Relaxed structures: P63/m Nb3S4(10-10) on C2/c Cu6Sn5(110)

4 cells of Nb3S4(10-10) on 2 of Cu6Sn5(110), with [0001] along [1-10]; the film is strained by +2.5% and −3.9% in the plane and +1.3% along its normal. The learned potential PET-MAD placed the film on the substrate, for up to three pairs of terminations. DFT then relaxed up to 6 Å on each side of the interface, with the rest of the substrate held and the rest of the film rigid, and the same atoms of each slab alone.

The interface (48 Cu, 48 Nb, 64 S and 40 Sn atoms), relaxed in r2SCAN+rVV10:
200
Lattice="6.56 0 0 2.4495 19.4945 0 0 0 40.96" pbc="T T F"
Sn 1.655 4.542 6.729
Sn 2.88 14.289 6.729
Sn 4.824 3.844 7.125
Sn 6.049 13.591 7.125
Sn 2.754 0.705 7.621
Cu 1.304 7.016 7.636
Sn 3.979 10.453 7.621
Cu 2.529 16.763 7.636
Cu 0.529 2.311 7.693
Cu 1.754 12.059 7.693
Sn 7.621 9.491 8.346
Sn 8.846 19.238 8.346
Sn 5.469 6.553 8.442
Sn 6.694 16.301 8.442
Cu 3.311 8.087 8.736
Cu 4.535 17.834 8.736
Cu 2.676 3.14 8.813
Cu 3.9 12.888 8.813
Cu 4.901 1.822 8.882
Cu 6.126 11.569 8.882
Sn 2.252 5.656 9.568
Sn 3.476 15.403 9.568
Cu 5.261 9.215 9.797
Cu 6.486 18.962 9.797
Cu 4.618 4.327 9.895
Cu 5.843 14.074 9.895
Sn 0.389 3.032 10.246
Sn 1.613 12.78 10.246
Cu 4.296 6.902 10.834
Cu 5.521 16.649 10.834
Cu 5.881 0.634 11.018
Cu 6.506 5.581 10.972
Cu 7.106 10.381 11.018
Cu 7.731 15.329 10.972
Sn 3.497 1.972 11.063
Sn 4.722 11.72 11.063
Sn 2.846 9.098 11.188
Sn 4.071 18.845 11.188
Cu 2.029 6.54 12.099
Sn 6.373 8.043 12.07
Cu 3.254 16.287 12.099
Sn 7.598 17.79 12.07
Cu 1.22 1.691 12.396
Cu 2.444 11.438 12.396
Sn 4.275 4.884 12.534
Sn 5.5 14.631 12.534
Sn 0.934 4.368 13.146
Cu 4.012 7.511 13.31
Sn 2.187 14.132 13.251
Cu 5.167 17.322 13.309
Sn 5.299 1.189 13.589
Cu 4.477 12.407 13.638
Cu 3.099 2.744 13.676
Sn 6.681 10.887 13.659
Sn 3.665 9.813 14.521
Cu 5.229 3.767 14.566
Sn 2.257 0.164 14.65
Sn 1.777 7.185 14.72
Cu 5.96 8.52 14.658
Cu 6.577 13.441 14.656
Sn 2.804 17.098 14.732
Cu 7.016 18.332 14.677
Cu 0.82 2.329 14.835
Cu 2.289 12.006 14.787
Sn 4.825 6.21 15.616
Sn 6.17 15.957 15.645
Cu 0.634 4.913 15.816
Cu 6.146 0.281 15.983
Cu 1.308 9.582 15.955
Sn 4.334 13.284 16.124
Cu 8.328 14.424 16.17
Sn 2.837 3.409 16.267
Cu 3.723 15.761 16.714
Sn 5.91 2.904 16.937
Sn 7.513 12.053 16.924
Cu 2.614 5.904 17.049
Cu 7.009 7.174 16.992
Cu 3.215 10.636 17.11
Cu 1.525 1.107 17.159
Sn 5.492 9.287 17.229
Cu 3.936 1.346 17.436
Sn 6.919 18.379 17.49
Sn 3.474 18.095 17.853
Cu 8.152 16.123 18.018
Cu 5.176 11.837 18.056
Cu 4.86 6.836 18.204
Sn 2.503 8.23 18.277
Cu 5.492 16.358 18.272
Nb 0.745 4.565 18.818
Nb 3.941 4.292 18.918
Nb 6.765 13.957 18.932
Nb 3.437 14.08 18.859
S 0.797 2.103 19.31
S 3.396 11.606 19.466
S 3.997 1.921 19.606
S 6.798 11.475 19.703
S 5.595 5.645 20.194
S 2.368 5.57 20.349
S 5.078 15.26 20.258
S 8.367 15.306 20.262
Nb 5.687 3.165 20.806
Nb 5.109 12.806 20.824
Nb 2.333 3.158 20.853
Nb 1.853 12.877 20.854
S 2.426 0.966 22.295
S 5.74 0.982 22.281
S 2.011 10.705 22.315
S 5.265 10.693 22.323
S 3.974 3.837 22.674
S 0.659 3.866 22.669
S 3.498 13.595 22.668
S 6.762 13.587 22.67
S 3.85 7.62 22.808
S 7.136 7.609 22.8
S 3.409 17.353 22.8
S 6.692 17.36 22.8
Nb 2.241 5.804 23.017
Nb 5.5 5.816 23.02
Nb 8.337 15.549 23.017
Nb 5.071 15.551 23.02
Nb 4.093 0.25 23.947
Nb 0.802 0.249 23.961
Nb 3.654 9.989 23.98
Nb 6.943 9.989 23.966
Nb 2.351 2.554 24.205
Nb 5.637 2.555 24.203
Nb 1.924 12.3 24.212
Nb 5.202 12.297 24.214
Nb 3.797 6.731 25.145
Nb 7.077 6.731 25.145
Nb 3.382 16.478 25.145
Nb 6.662 16.478 25.145
S 2.173 4.918 25.332
S 5.454 4.918 25.332
S 5.038 14.665 25.332
S 8.318 14.665 25.332
S 2.081 8.708 25.472
S 5.361 8.708 25.472
S 4.946 18.455 25.472
S 8.226 18.455 25.472
S 0.718 1.827 25.869
S 3.998 1.827 25.869
S 3.583 11.574 25.869
S 6.862 11.574 25.869
Nb 3.7 9.386 27.336
Nb 6.98 9.386 27.336
Nb 3.285 19.134 27.336
Nb 6.565 19.134 27.336
S 3.742 6.931 27.779
S 7.022 6.931 27.779
S 3.327 16.679 27.779
S 6.607 16.679 27.779
S 2.469 0.767 28.774
S 5.749 0.767 28.774
S 2.054 10.515 28.774
S 5.334 10.515 28.774
Nb 2.096 8.059 29.22
Nb 5.376 8.059 29.22
Nb 4.961 17.807 29.22
Nb 8.241 17.807 29.22
S 2.229 5.933 30.781
S 5.509 5.933 30.781
S 5.094 15.68 30.781
S 8.374 15.68 30.781
S 0.764 2.897 31.087
S 4.044 2.897 31.087
S 3.715 8.824 31.074
S 6.995 8.824 31.074
S 3.629 12.644 31.087
S 6.909 12.644 31.087
S 3.3 18.571 31.074
S 6.58 18.571 31.074
Nb 2.415 1.056 31.327
Nb 5.696 1.056 31.327
Nb 2 10.803 31.327
Nb 5.28 10.803 31.327
Nb 3.877 5.225 32.468
Nb 7.157 5.225 32.468
Nb 3.462 14.972 32.468
Nb 6.742 14.972 32.468
Nb 2.136 7.572 32.625
Nb 5.416 7.572 32.625
Nb 5.001 17.32 32.625
Nb 8.281 17.32 32.625
Nb 0.725 2.09 33.348
Nb 4.005 2.09 33.348
Nb 3.59 11.838 33.348
Nb 6.87 11.838 33.348
S 2.382 0.313 33.742
S 5.662 0.313 33.742
S 1.966 10.06 33.742
S 5.247 10.06 33.742
S 2.321 3.895 34.005
S 5.601 3.895 34.005
S 1.905 13.642 34.005
S 5.185 13.642 34.005
S 3.781 6.888 34.27
S 7.061 6.888 34.27
S 3.365 16.636 34.27
S 6.645 16.636 34.27

The strained slab of P63/m Nb3S4(10-10) alone (48 Nb and 64 S atoms), relaxed in r2SCAN+rVV10:
112
Lattice="6.56 0 0 2.4495 19.4945 0 0 0 28.8" pbc="T T F"
Nb 0.638 4.455 6.763
Nb 3.918 4.455 6.763
Nb 3.503 14.202 6.763
Nb 6.783 14.202 6.763
S 0.66 2.095 6.978
S 3.941 2.095 6.978
S 3.525 11.842 6.978
S 6.805 11.842 6.978
S 2.27 5.678 8.079
S 5.55 5.678 8.079
S 5.134 15.425 8.079
S 8.414 15.425 8.079
Nb 2.302 3.177 8.466
Nb 5.582 3.177 8.466
Nb 1.886 12.925 8.466
Nb 5.166 12.925 8.466
S 2.416 1.003 10.01
S 5.696 1.003 10.01
S 2.001 10.75 10.01
S 5.281 10.75 10.01
S 0.637 3.852 10.395
S 3.917 3.852 10.395
S 3.502 13.599 10.395
S 6.782 13.599 10.395
S 3.829 7.623 10.556
S 7.109 7.623 10.556
S 3.414 17.37 10.556
S 6.694 17.37 10.556
Nb 2.206 5.806 10.759
Nb 5.486 5.806 10.759
Nb 5.071 15.554 10.759
Nb 8.351 15.554 10.759
Nb 0.789 0.26 11.683
Nb 4.069 0.26 11.683
Nb 3.654 10.007 11.683
Nb 6.934 10.007 11.683
Nb 2.339 2.567 11.936
Nb 5.619 2.567 11.936
Nb 1.924 12.315 11.936
Nb 5.204 12.315 11.936
Nb 3.791 6.74 12.882
Nb 7.071 6.74 12.882
Nb 3.376 16.488 12.882
Nb 6.656 16.488 12.882
S 2.167 4.927 13.07
S 5.447 4.927 13.07
S 5.032 14.674 13.07
S 8.312 14.674 13.07
S 2.075 8.717 13.209
S 5.355 8.717 13.209
S 4.939 18.464 13.209
S 8.219 18.464 13.209
S 0.712 1.836 13.607
S 3.992 1.836 13.607
S 3.576 11.583 13.607
S 6.856 11.583 13.607
Nb 3.694 9.396 15.074
Nb 6.974 9.396 15.074
Nb 3.279 19.143 15.074
Nb 6.559 19.143 15.074
S 3.736 6.941 15.516
S 7.016 6.941 15.516
S 3.321 16.688 15.516
S 6.601 16.688 15.516
S 2.463 0.777 16.511
S 5.743 0.777 16.511
S 2.048 10.524 16.511
S 5.328 10.524 16.511
Nb 2.09 8.069 16.957
Nb 5.37 8.069 16.957
Nb 4.955 17.816 16.957
Nb 8.235 17.816 16.957
S 2.223 5.942 18.518
S 5.503 5.942 18.518
S 5.087 15.69 18.518
S 8.367 15.69 18.518
S 0.758 2.906 18.824
S 4.038 2.906 18.824
S 3.709 8.833 18.812
S 6.989 8.833 18.812
S 3.623 12.654 18.824
S 6.903 12.654 18.824
S 3.294 18.581 18.812
S 6.574 18.581 18.812
Nb 2.409 1.065 19.064
Nb 5.689 1.065 19.064
Nb 1.994 10.812 19.064
Nb 5.274 10.812 19.064
Nb 3.871 5.234 20.205
Nb 7.151 5.234 20.205
Nb 3.456 14.982 20.205
Nb 6.736 14.982 20.205
Nb 2.13 7.582 20.362
Nb 5.41 7.582 20.362
Nb 4.995 17.329 20.362
Nb 8.275 17.329 20.362
Nb 0.719 2.1 21.085
Nb 3.999 2.1 21.085
Nb 3.583 11.847 21.085
Nb 6.864 11.847 21.085
S 2.376 0.322 21.479
S 5.656 0.322 21.479
S 1.96 10.069 21.479
S 5.24 10.069 21.479
S 2.314 3.904 21.742
S 5.594 3.904 21.742
S 1.899 13.651 21.742
S 5.179 13.651 21.742
S 3.774 6.898 22.008
S 7.054 6.898 22.008
S 3.359 16.645 22.008
S 6.639 16.645 22.008

The interface (48 Cu, 48 Nb, 64 S and 40 Sn atoms), relaxed in r2SCAN+rVV10:
200
Lattice="6.56 0 0 2.4495 19.4945 0 0 0 40.96" pbc="T T F"
Cu 5.093 1.293 6.782
Sn 1.664 4.535 6.838
Cu 6.317 11.041 6.782
Sn 2.889 14.282 6.838
Sn 4.802 3.888 7.215
Sn 6.026 13.635 7.215
Sn 2.77 0.675 7.697
Cu 1.344 6.986 7.736
Sn 3.995 10.422 7.697
Cu 2.568 16.734 7.736
Cu 0.582 2.291 7.766
Cu 1.807 12.038 7.766
Sn 7.609 9.449 8.44
Sn 8.834 19.197 8.44
Sn 5.493 6.593 8.547
Sn 6.718 16.34 8.547
Cu 2.692 3.119 8.925
Cu 3.313 8.097 8.864
Cu 3.917 12.867 8.925
Cu 4.538 17.844 8.864
Cu 4.94 1.876 9.149
Cu 6.164 11.623 9.149
Sn 2.264 5.643 9.692
Sn 3.488 15.39 9.692
Cu 5.228 9.258 9.949
Cu 6.453 19.006 9.949
Cu 4.638 4.334 10.002
Cu 5.862 14.082 10.002
Sn 0.433 3.04 10.358
Sn 1.657 12.788 10.358
Cu 4.306 6.889 10.943
Cu 5.531 16.637 10.943
Cu 5.917 0.614 11.125
Cu 6.516 5.586 11.076
Cu 7.141 10.361 11.125
Cu 7.741 15.333 11.076
Sn 3.485 1.982 11.225
Sn 4.71 11.729 11.225
Sn 2.861 9.072 11.365
Sn 4.085 18.819 11.365
Cu 2.029 6.54 12.225
Sn 6.373 8.043 12.195
Cu 3.254 16.287 12.225
Sn 7.598 17.79 12.195
Cu 1.22 1.691 12.521
Cu 2.444 11.438 12.521
Sn 4.275 4.884 12.659
Sn 5.5 14.631 12.659
Sn 0.947 4.364 13.286
Cu 4.02 7.5 13.445
Sn 2.221 14.128 13.421
Cu 5.187 17.267 13.447
Sn 5.331 1.19 13.71
Cu 3.123 2.735 13.8
Sn 6.705 10.885 13.774
Cu 4.493 12.418 13.791
Sn 2.263 0.139 14.644
Cu 5.239 3.733 14.683
Sn 3.678 9.813 14.669
Sn 1.779 7.17 14.822
Cu 5.97 8.494 14.773
Cu 6.585 13.48 14.771
Sn 2.785 17.131 14.819
Cu 7.01 18.361 14.768
Cu 0.857 2.319 14.986
Cu 2.34 12.009 14.99
Sn 4.825 6.175 15.741
Sn 6.226 16.001 15.822
Cu 6.3 0.185 16.037
Cu 7.165 4.842 15.955
Cu 1.325 9.574 16.057
Sn 2.841 3.338 16.398
Sn 4.441 13.194 16.369
Cu 1.799 14.308 16.359
Cu 3.73 15.782 16.741
Sn 5.802 2.701 17.044
Cu 6.979 7.181 17.047
Sn 7.274 11.948 16.974
Cu 2.588 5.917 17.104
Cu 1.762 0.971 17.198
Cu 3.236 10.719 17.24
Sn 5.497 9.339 17.356
Sn 6.632 18.872 17.508
Cu 8.013 16.266 17.938
Sn 3.342 18.104 17.961
Cu 4.84 6.898 18.295
Sn 2.47 8.267 18.328
Cu 5.48 16.575 18.327
Nb 0.728 4.514 18.802
Nb 6.669 14.056 18.838
Nb 3.964 4.302 18.888
Nb 3.376 14.239 18.858
S 0.793 2.047 19.299
S 3.415 11.819 19.287
S 3.991 1.922 19.501
S 6.723 11.621 19.558
S 5.607 5.629 20.188
S 8.264 15.357 20.238
S 2.356 5.547 20.308
S 5.037 15.351 20.253
Nb 2.339 3.134 20.803
Nb 5.662 3.134 20.779
Nb 1.813 12.914 20.776
Nb 5.077 12.878 20.76
S 2.41 0.959 22.239
S 5.714 0.972 22.23
S 1.988 10.724 22.229
S 5.24 10.72 22.237
S 3.957 3.834 22.624
S 0.648 3.854 22.619
S 3.46 13.61 22.61
S 6.731 13.598 22.615
S 3.832 7.622 22.747
S 7.116 7.615 22.742
S 3.376 17.361 22.743
S 6.658 17.375 22.75
Nb 2.219 5.806 22.959
Nb 5.484 5.817 22.963
Nb 5.043 15.563 22.965
Nb 8.298 15.562 22.962
Nb 0.782 0.248 23.905
Nb 4.068 0.251 23.896
Nb 3.629 10.001 23.905
Nb 6.916 10.001 23.891
Nb 2.328 2.553 24.148
Nb 5.616 2.556 24.145
Nb 1.898 12.305 24.147
Nb 5.177 12.303 24.15
Nb 3.773 6.738 25.086
Nb 7.053 6.738 25.086
Nb 3.358 16.485 25.086
Nb 6.638 16.485 25.086
S 2.15 4.924 25.274
S 5.43 4.924 25.274
S 5.015 14.671 25.274
S 8.295 14.671 25.274
S 2.057 8.714 25.414
S 5.337 8.714 25.414
S 4.922 18.462 25.414
S 8.202 18.462 25.414
S 0.694 1.833 25.811
S 3.974 1.833 25.811
S 3.559 11.581 25.811
S 6.839 11.581 25.811
Nb 3.676 9.393 27.278
Nb 6.956 9.393 27.278
Nb 3.261 19.14 27.278
Nb 6.541 19.14 27.278
S 3.718 6.938 27.721
S 6.998 6.938 27.721
S 3.303 16.685 27.721
S 6.583 16.685 27.721
S 2.445 0.774 28.716
S 5.725 0.774 28.716
S 2.03 10.521 28.716
S 5.31 10.521 28.716
Nb 2.072 8.066 29.162
Nb 5.352 8.066 29.162
Nb 4.937 17.813 29.162
Nb 8.217 17.813 29.162
S 2.205 5.94 30.722
S 5.485 5.94 30.722
S 5.07 15.687 30.722
S 8.35 15.687 30.722
S 0.741 2.904 31.028
S 4.021 2.904 31.028
S 3.692 8.83 31.016
S 6.972 8.83 31.016
S 3.605 12.651 31.028
S 6.885 12.651 31.028
S 3.276 18.578 31.016
S 6.556 18.578 31.016
Nb 2.392 1.062 31.269
Nb 5.672 1.062 31.269
Nb 1.976 10.81 31.269
Nb 5.257 10.81 31.269
Nb 3.854 5.232 32.409
Nb 7.134 5.232 32.409
Nb 3.439 14.979 32.409
Nb 6.719 14.979 32.409
Nb 2.112 7.579 32.567
Nb 5.392 7.579 32.567
Nb 4.977 17.326 32.567
Nb 8.257 17.326 32.567
Nb 0.701 2.097 33.29
Nb 3.981 2.097 33.29
Nb 3.566 11.844 33.29
Nb 6.846 11.844 33.29
S 2.358 0.319 33.684
S 5.638 0.319 33.684
S 1.943 10.066 33.684
S 5.223 10.066 33.684
S 2.297 3.901 33.947
S 5.577 3.901 33.947
S 1.882 13.649 33.947
S 5.162 13.649 33.947
S 3.757 6.895 34.212
S 7.037 6.895 34.212
S 3.342 16.642 34.212
S 6.622 16.642 34.212

The interface (48 Cu, 48 Nb, 64 S and 40 Sn atoms), relaxed in r2SCAN+rVV10:
200
Lattice="6.56 0 0 2.4495 19.4945 0 0 0 40.96" pbc="T T F"
Sn 0.348 0.147 6.653
Sn 1.573 9.894 6.653
Cu 5.152 6.567 6.798
Cu 6.377 16.314 6.798
Cu 4.697 1.496 6.863
Cu 5.922 11.243 6.863
Sn 2.781 6.023 7.424
Sn 4.9 8.961 7.392
Sn 4.006 15.77 7.424
Sn 6.125 18.708 7.392
Cu 7.228 7.618 7.719
Cu 8.452 17.365 7.719
Cu 6.716 2.56 7.794
Cu 7.94 12.307 7.794
Cu 2.373 1.409 7.861
Cu 3.598 11.156 7.861
Sn 6.31 5.062 8.405
Sn 7.535 14.81 8.405
Cu 2.051 3.784 8.84
Cu 3.276 13.531 8.84
Cu 2.651 8.658 8.868
Cu 3.876 18.405 8.868
Sn 4.394 2.57 9.162
Sn 5.618 12.317 9.162
Cu 1.714 6.381 9.812
Cu 2.939 16.128 9.812
Cu 3.947 5.075 9.894
Cu 5.172 14.823 9.894
Cu 3.337 0.122 10.017
Sn 0.964 1.404 10.046
Cu 4.562 9.869 10.017
Sn 2.188 11.151 10.046
Sn 6.821 8.568 10.212
Sn 8.046 18.315 10.212
Cu 6.046 6 10.993
Sn 3.819 7.501 11.029
Cu 7.271 15.747 10.993
Sn 5.044 17.248 11.029
Cu 5.206 1.222 11.342
Cu 6.431 10.969 11.342
Sn 1.706 4.382 11.498
Sn 2.931 14.13 11.498
Sn 4.933 3.86 12.134
Sn 6.158 13.607 12.134
Cu 1.428 7.053 12.272
Cu 2.653 16.801 12.272
Sn 2.842 0.721 12.593
Cu 0.621 2.229 12.616
Sn 4.057 10.445 12.643
Cu 1.823 11.971 12.615
Sn 8.821 19.16 13.337
Sn 7.608 9.423 13.36
Sn 5.767 6.671 13.628
Sn 6.887 16.424 13.64
Cu 4.554 17.828 13.626
Cu 2.736 3.167 13.71
Cu 3.324 8.072 13.693
Cu 3.888 12.91 13.745
Cu 4.966 1.876 13.871
Cu 6.123 11.616 13.87
Sn 2.292 5.707 14.389
Sn 3.428 15.456 14.418
Cu 6.4 19.088 14.735
Cu 4.691 4.357 14.771
Cu 5.212 9.24 14.759
Cu 5.787 14.102 14.793
Sn 0.585 2.94 15.276
Sn 1.667 12.701 15.257
Cu 5.991 0.684 15.839
Cu 4.351 6.758 15.778
Cu 7.157 10.35 15.826
Cu 6.668 5.484 15.943
Cu 7.641 15.221 15.952
Cu 5.431 16.554 15.982
Sn 3.653 2.082 16.216
Sn 4.789 11.757 16.248
Sn 4.078 18.721 16.216
Sn 2.859 8.835 16.509
Sn 7.681 17.878 16.596
Sn 6.367 8.067 16.776
Cu 3.111 16.096 16.921
Cu 2.321 6.105 17.008
Cu 2.304 11.282 17.45
Cu 1.361 1.492 17.478
Sn 4.558 4.605 17.494
Sn 5.466 14.435 17.552
Sn 0.945 4.036 18.15
Sn 2.034 13.831 18.153
Nb 4.469 7.271 18.901
Nb 1.262 7.31 19.044
Nb 7.489 16.529 18.957
Nb 4.278 16.91 19.027
S 7.465 19.13 19.198
S 4.529 9.704 19.326
S 4.164 19.373 19.327
S 1.302 9.752 19.376
S 6.13 6.242 20.415
S 2.914 6.197 20.457
S 2.664 15.827 20.487
S 5.84 15.832 20.539
Nb 6.153 8.692 20.846
Nb 2.519 18.261 20.766
Nb 5.841 18.289 20.79
Nb 2.921 8.651 20.858
S 3.238 1.022 22.29
S 6.506 1.017 22.282
S 2.807 10.813 22.323
S 6.078 10.823 22.322
S 1.283 7.962 22.712
S 4.578 7.951 22.709
S 4.184 17.687 22.701
S 7.472 17.658 22.684
S 1.384 4.168 22.853
S 4.667 4.157 22.859
S 4.276 13.89 22.875
S 7.557 13.901 22.859
Nb 3.019 5.978 23.061
Nb 6.278 5.98 23.06
Nb 2.63 15.702 23.077
Nb 5.894 15.703 23.087
Nb 1.572 1.765 23.967
Nb 4.862 1.761 23.972
Nb 4.433 11.531 24.003
Nb 7.717 11.531 23.997
Nb 2.886 9.228 24.24
Nb 6.164 9.229 24.236
Nb 2.477 18.965 24.23
Nb 5.757 18.969 24.234
Nb 1.437 5.041 25.189
Nb 4.717 5.041 25.189
Nb 4.302 14.789 25.189
Nb 7.582 14.789 25.189
S 3.061 6.855 25.377
S 6.341 6.855 25.377
S 2.645 16.602 25.377
S 5.925 16.602 25.377
S 3.153 3.065 25.517
S 6.433 3.065 25.517
S 2.738 12.812 25.517
S 6.018 12.812 25.517
S 1.652 0.198 25.914
S 4.932 0.198 25.914
S 4.516 9.946 25.914
S 7.796 9.946 25.914
Nb 1.534 2.386 27.381
Nb 4.814 2.386 27.381
Nb 4.399 12.133 27.381
Nb 7.679 12.133 27.381
S 1.492 4.841 27.823
S 4.772 4.841 27.823
S 4.357 14.588 27.823
S 7.637 14.588 27.823
S 3.18 1.258 28.819
S 6.46 1.258 28.819
S 2.765 11.005 28.819
S 6.045 11.005 28.819
Nb 3.138 3.713 29.264
Nb 6.418 3.713 29.264
Nb 2.723 13.46 29.264
Nb 6.003 13.46 29.264
S 3.005 5.839 30.825
S 6.285 5.839 30.825
S 2.59 15.586 30.825
S 5.87 15.586 30.825
S 1.519 2.948 31.119
S 4.799 2.948 31.119
S 1.19 8.875 31.131
S 4.47 8.875 31.131
S 4.384 12.696 31.119
S 7.664 12.696 31.119
S 4.055 18.622 31.131
S 7.335 18.622 31.131
Nb 3.234 0.969 31.372
Nb 6.514 0.969 31.372
Nb 2.819 10.717 31.372
Nb 6.099 10.717 31.372
Nb 1.357 6.547 32.512
Nb 4.637 6.547 32.512
Nb 4.221 16.295 32.512
Nb 7.501 16.295 32.512
Nb 3.098 4.2 32.67
Nb 6.378 4.2 32.67
Nb 2.683 13.947 32.67
Nb 5.963 13.947 32.67
Nb 1.229 9.682 33.392
Nb 4.509 9.682 33.392
Nb 4.094 19.429 33.392
Nb 7.374 19.429 33.392
S 3.268 1.712 33.786
S 6.548 1.712 33.786
S 2.852 11.46 33.786
S 6.132 11.46 33.786
S 2.914 7.878 34.05
S 6.194 7.878 34.05
S 2.498 17.625 34.05
S 5.778 17.625 34.05
S 1.454 4.884 34.315
S 4.734 4.884 34.315
S 4.318 14.631 34.315
S 7.598 14.631 34.315
